Relaxed structures from a DFT study of Cu on Ti's site in TiO2 (P42/mnm)

They can include metastable forms, forms that only their symmetry keeps from distorting, and reference structures, such as a clean host or a free molecule. Many lattices were held, and may come from another functional. Learned potentials proposed many of the starting structures, and made any amorphous part.

A supercell with the defect (1 Cu, 96 O and 47 Ti atoms, charge -1, net moment 2 μB), relaxed in HSE06:
144
Lattice="0 9.1924 8.8595 9.1924 0 -8.8595 0 9.1924 -8.8595" pbc="T T T"
O 7.786 7.787 -14.761
O 8.3 5.489 -13.29
O 5.49 8.3 -13.29
O 8.298 10.087 -13.283
Ti 9.188 4.584 -11.812
O 7.787 7.786 -11.81
Ti 4.584 9.181 -11.811
O 6 10.597 -11.809
O 7.788 12.385 -11.81
O 8.299 5.489 -10.334
Ti 6.895 6.901 -10.336
O 5.488 8.297 -10.335
O 3.702 10.082 -10.338
O 8.296 10.088 -10.332
Ti 6.893 11.475 -10.346
O 5.49 12.895 -10.334
O 8.303 14.683 -10.338
O 7.788 3.19 -8.86
Ti 4.594 4.596 -8.857
O 6.002 6.003 -8.86
O 3.189 7.789 -8.86
O 7.788 7.788 -8.86
Ti 4.597 9.199 -8.857
Ti 9.191 9.191 -8.857
O 5.996 10.595 -8.86
O 7.79 12.388 -8.86
Ti 4.604 13.794 -8.859
Ti 9.174 13.766 -8.855
Ti 6.933 2.271 -7.395
O 5.487 3.706 -7.38
O 3.705 5.487 -7.38
O 8.299 5.489 -7.384
Ti 2.264 6.919 -7.39
Ti 6.891 6.901 -7.376
O 5.488 8.298 -7.384
O 3.702 10.081 -7.381
O 8.296 10.088 -7.388
Ti 2.267 11.477 -7.397
Ti 6.899 11.477 -7.374
O 5.49 12.894 -7.385
O 8.303 14.682 -7.381
Ti 6.908 16.11 -7.39
O 8.284 0.909 -7.346
O 0.909 8.284 -7.346
O 5.996 1.405 -5.901
O 3.191 3.191 -5.906
O 7.788 3.197 -5.901
Ti 4.599 4.594 -5.931
Ti 9.191 4.598 -5.905
O 1.405 5.995 -5.901
O 6.001 6.001 -5.907
O 3.197 7.787 -5.9
O 7.786 7.787 -5.91
Ti 0.002 9.19 -5.943
Ti 4.577 9.185 -5.906
O 1.405 10.599 -5.901
O 5.999 10.597 -5.909
O 3.191 12.384 -5.904
O 7.788 12.385 -5.91
Ti 4.595 13.782 -5.903
O 6.002 15.194 -5.904
O 3.704 0.893 -4.429
Ti 2.312 2.312 -4.417
Ti 6.894 2.307 -4.43
O 0.893 3.703 -4.429
O 5.492 3.701 -4.427
O 3.701 5.492 -4.427
O 8.3 5.489 -4.429
Ti 2.304 6.884 -4.425
Ti 6.888 6.885 -4.417
O 0.895 8.297 -4.423
O 5.489 8.3 -4.428
O 3.703 10.085 -4.431
O 8.297 10.088 -4.436
Ti 2.306 11.5 -4.437
Ti 6.886 11.494 -4.43
O 0.893 12.896 -4.43
O 5.491 12.893 -4.433
O 3.701 14.684 -4.432
Ti 2.302 16.086 -4.425
Ti 6.883 16.077 -4.435
O 3.191 3.191 -2.957
Ti 4.603 4.603 -2.956
O 1.405 5.999 -2.95
O 6.001 6.001 -2.957
O 3.193 7.788 -2.95
O 7.786 7.786 -2.959
Ti 0 9.192 -2.98
Ti 4.609 9.193 -2.954
O 1.406 10.598 -2.95
O 5.995 10.598 -2.959
O 3.192 12.383 -2.953
O 7.787 12.39 -2.958
O 1.405 15.188 -2.959
O 6.001 15.193 -2.953
O 3.197 16.981 -2.96
Ti 0.008 13.793 -2.95
Ti 4.591 13.794 -2.93
Ti 2.283 2.284 -1.459
O 0.889 3.703 -1.479
O 3.703 5.49 -1.474
Ti 2.292 6.902 -1.48
Ti 6.927 6.917 -1.46
O 0.896 8.296 -1.473
O 5.491 8.304 -1.478
O 3.704 10.086 -1.475
O 8.283 10.102 -1.514
Ti 2.297 11.486 -1.477
Ti 6.916 11.472 -1.465
O 0.894 12.895 -1.476
O 5.488 12.897 -1.479
O 3.704 14.68 -1.48
Ti 2.26 16.113 -1.459
O 0.908 17.476 -1.513
Cu 0 0.001 0
O 1.405 1.405 -0.001
O 3.185 3.185 0
Ti 0.009 4.62 -0.001
O 1.403 5.997 0
O 6.007 6.006 0
O 3.196 7.789 0
O 7.788 7.788 0
Ti 4.59 9.19 -0.003
O 1.404 10.597 0
O 6.003 10.596 0
O 3.19 12.382 -0.001
O 1.404 15.197 0
O 0.889 3.702 1.479
O 3.703 5.49 1.474
Ti 2.302 6.906 1.489
O 0.896 8.297 1.473
O 5.492 8.303 1.479
O 3.704 10.087 1.476
Ti 2.293 11.484 1.483
O 0.894 12.896 1.475
O 1.405 5.999 2.95
O 3.193 7.788 2.95
O 1.405 10.598 2.949
Ti 0.004 9.189 2.984
Ti 4.611 9.208 2.954
Ti -0.001 13.797 2.954
O 0.896 8.297 4.422
O 1.406 10.599 5.901
Ti 0.001 9.207 5.95
